Relaxed surfaces of Ta2B2Si (Pmmn)

Miller indices refer to the conventional cell with roughly a = 3.3 Å, b = 3.1 Å, c = 11.1 Å. A slab's termination, or an adsorbate's site, needn't be the most stable one. Unless it was free, the lattice is the bulk crystal's, which may come from another functional.

A (001) slab with CO added as an adsorbate (16 B, 1 C, 1 O, 8 Si and 16 Ta atoms), relaxed in RPBE with the first 20 atoms held:
42
Lattice="0 6.6105 0 -6.3633 -3.3052 0 0 0 24.7935" pbc="T T F"
Si -5.568 -0.826 6.271
Si -2.386 -0.826 6.271
Si -5.568 2.479 6.271
Si -2.386 2.479 6.271
Ta -3.977 0.826 7.674
Ta -0.795 0.826 7.674
Ta -3.977 4.132 7.674
Ta -0.795 4.132 7.674
B -5.568 -0.826 8.471
B -2.386 -0.826 8.471
B -5.568 2.479 8.471
B -2.386 2.479 8.471
B -3.977 -0.826 9.482
B -3.977 2.479 9.482
B -0.795 2.479 9.482
B -0.795 5.784 9.482
Ta -5.568 -2.479 10.23
Ta -5.568 0.826 10.23
Ta -2.386 0.826 10.23
Ta -2.386 4.132 10.23
Ta -3.974 -0.825 12.066
Ta -3.974 2.478 12.066
Ta -0.798 2.48 12.066
Ta -0.798 5.783 12.066
B -5.568 -2.479 12.815
B -5.568 0.826 12.782
B -2.384 0.826 12.838
B -2.389 4.132 12.838
B -3.977 0.826 13.833
B -0.804 0.826 13.802
B -3.969 4.132 13.802
B -0.795 4.132 13.833
Ta -5.568 -0.807 14.609
Ta -5.568 2.46 14.609
Ta -2.386 -0.826 14.654
Ta -2.386 2.479 14.654
Si -3.94 0.826 16.036
Si -0.832 4.132 16.036
Si -0.482 0.826 16.205
Si -4.29 4.132 16.205
C -5.568 -2.479 17.809
O -5.568 -2.479 18.993

A (001) slab with CO added as an adsorbate (16 B, 1 C, 1 O, 8 Si and 16 Ta atoms), relaxed in RPBE with the first 20 atoms held:
42
Lattice="0 6.6105 0 -6.3633 -3.3052 0 0 0 24.7935" pbc="T T F"
Si -5.568 -0.826 6.271
Si -2.386 -0.826 6.271
Si -5.568 2.479 6.271
Si -2.386 2.479 6.271
Ta -3.977 0.826 7.674
Ta -0.795 0.826 7.674
Ta -3.977 4.132 7.674
Ta -0.795 4.132 7.674
B -5.568 -0.826 8.471
B -2.386 -0.826 8.471
B -5.568 2.479 8.471
B -2.386 2.479 8.471
B -3.977 -0.826 9.482
B -3.977 2.479 9.482
B -0.795 2.479 9.482
B -0.795 5.784 9.482
Ta -5.568 -2.479 10.23
Ta -5.568 0.826 10.23
Ta -2.386 0.826 10.23
Ta -2.386 4.132 10.23
Ta -3.984 -0.821 12.058
Ta -3.984 2.472 12.057
Ta -0.786 2.479 12.069
Ta -0.786 5.783 12.069
B -5.559 -2.48 12.83
B -5.569 0.826 12.797
B -2.39 0.826 12.818
B -2.382 4.131 12.811
B -4.001 0.826 13.837
B -0.789 0.826 13.824
B -3.969 4.132 13.751
B -0.793 4.131 13.835
Ta -2.398 -0.815 14.598
Ta -2.399 2.466 14.598
Ta -5.566 -0.877 14.681
Ta -5.565 2.528 14.684
Si -3.693 4.131 16.048
Si -3.991 0.824 16.086
Si -1.01 0.828 16.104
Si -0.87 4.133 16.082
C -5.577 -2.484 16.342
O -4.636 4.13 17.472

A (001) slab with CO added as an adsorbate (16 B, 1 C, 1 O, 8 Si and 16 Ta atoms), relaxed in RPBE with the first 20 atoms held:
42
Lattice="0 6.6105 0 -6.3633 -3.3052 0 0 0 24.7935" pbc="T T F"
Si -5.568 -0.826 6.271
Si -2.386 -0.826 6.271
Si -5.568 2.479 6.271
Si -2.386 2.479 6.271
Ta -3.977 0.826 7.674
Ta -0.795 0.826 7.674
Ta -3.977 4.132 7.674
Ta -0.795 4.132 7.674
B -5.568 -0.826 8.471
B -2.386 -0.826 8.471
B -5.568 2.479 8.471
B -2.386 2.479 8.471
B -3.977 -0.826 9.482
B -3.977 2.479 9.482
B -0.795 2.479 9.482
B -0.795 5.784 9.482
Ta -5.568 -2.479 10.23
Ta -5.568 0.826 10.23
Ta -2.386 0.826 10.23
Ta -2.386 4.132 10.23
Ta -3.993 -0.826 12.069
Ta -3.982 2.479 12.065
Ta -0.779 2.479 12.069
Ta -0.79 5.784 12.065
B -5.568 -2.472 12.835
B -5.568 0.819 12.834
B -2.386 0.826 12.788
B -2.386 4.131 12.788
B -3.988 0.826 13.822
B -0.784 0.826 13.823
B -3.988 4.131 13.823
B -0.784 4.131 13.822
Ta -2.409 -0.827 14.559
Ta -5.568 2.478 14.643
Ta -2.363 2.478 14.559
Ta -5.568 -0.826 14.853
Si -0.874 0.748 16.015
Si -3.897 0.9 16.015
Si -3.898 4.054 16.015
Si -0.876 4.206 16.015
C -5.568 -0.832 17.01
O -5.568 -0.834 18.185

A (001) slab (16 B, 8 Si and 16 Ta atoms), relaxed in RPBE with the first 20 atoms held:
40
Lattice="0 6.6105 0 -6.3633 -3.3052 0 0 0 24.7935" pbc="T T F"
Si -5.568 -0.826 6.271
Si -2.386 -0.826 6.271
Si -5.568 2.479 6.271
Si -2.386 2.479 6.271
Ta -3.977 0.826 7.674
Ta -0.795 0.826 7.674
Ta -3.977 4.132 7.674
Ta -0.795 4.132 7.674
B -5.568 -0.826 8.471
B -2.386 -0.826 8.471
B -5.568 2.479 8.471
B -2.386 2.479 8.471
B -3.977 -0.826 9.482
B -3.977 2.479 9.482
B -0.795 2.479 9.482
B -0.795 5.784 9.482
Ta -5.568 -2.479 10.23
Ta -5.568 0.826 10.23
Ta -2.386 0.826 10.23
Ta -2.386 4.132 10.23
Ta -3.977 -0.826 12.067
Ta -3.977 2.479 12.067
Ta -0.796 2.479 12.067
Ta -0.796 5.784 12.067
B -5.568 -2.479 12.814
B -5.568 0.826 12.812
B -2.387 0.826 12.813
B -2.386 4.132 12.813
B -3.977 0.826 13.823
B -0.795 0.826 13.824
B -3.977 4.132 13.824
B -0.796 4.132 13.823
Ta -5.568 -0.826 14.619
Ta -2.386 -0.826 14.621
Ta -5.568 2.478 14.619
Ta -2.386 2.479 14.621
Si -3.977 0.826 16.02
Si -0.794 0.826 16.021
Si -3.979 4.132 16.021
Si -0.795 4.132 16.02
